Relaxed surfaces of LaNi (Cmcm)

Miller indices refer to the conventional cell with roughly a = 3.9 Å, b = 10.8 Å, c = 4.4 Å. A slab's termination, or an adsorbate's site, needn't be the most stable one. Unless it was free, the lattice is the bulk crystal's, which may come from another functional.

A (010) slab (4 La and 4 Ni atoms), relaxed in RPBE:
8
Lattice="3.9068 0 0 0 4.4277 0 0 0 24.139" pbc="T T F"
La 0 1.107 7.79
Ni 1.953 3.321 8.632
Ni 1.953 1.107 10.011
La 0 3.321 10.766
La 1.953 1.107 13.373
Ni 0 3.321 14.128
Ni 0 1.107 15.507
La 1.953 3.321 16.349

A (010) slab with H added as an adsorbate (1 H, 8 La and 8 Ni atoms), relaxed in RPBE with the first 8 atoms held:
17
Lattice="3.9068 4.4277 0 -3.9068 4.4277 0 0 0 24.139" pbc="T T F"
La 0 1.107 6.54
La 0 5.535 6.54
Ni -1.953 3.321 7.382
Ni 1.953 3.321 7.382
Ni -1.953 5.535 8.761
Ni 1.953 5.535 8.761
La 0 3.321 9.516
La 0 7.748 9.516
La -1.982 5.524 12.135
La 1.982 5.524 12.135
Ni 0 7.748 12.884
Ni 0 3.232 13
Ni 0 5.509 14.221
Ni 0 1.116 14.519
La -1.985 3.329 15.134
La 1.985 3.329 15.134
H 0 0.518 16.014

A (010) slab with H added as an adsorbate (1 H, 8 La and 8 Ni atoms), relaxed in RPBE with the first 8 atoms held:
17
Lattice="3.9068 4.4277 0 -3.9068 4.4277 0 0 0 24.139" pbc="T T F"
La 0 1.107 6.54
La 0 5.535 6.54
Ni -1.953 3.321 7.382
Ni 1.953 3.321 7.382
Ni -1.953 5.535 8.761
Ni 1.953 5.535 8.761
La 0 3.321 9.516
La 0 7.748 9.516
La -1.977 5.535 12.128
La 1.977 5.535 12.128
Ni 0 3.273 12.942
Ni 0 7.796 12.942
Ni 0 5.535 14.224
Ni 0 1.107 14.495
La -1.953 3.321 15.136
La 1.953 3.321 15.136
H 0 1.107 16.089
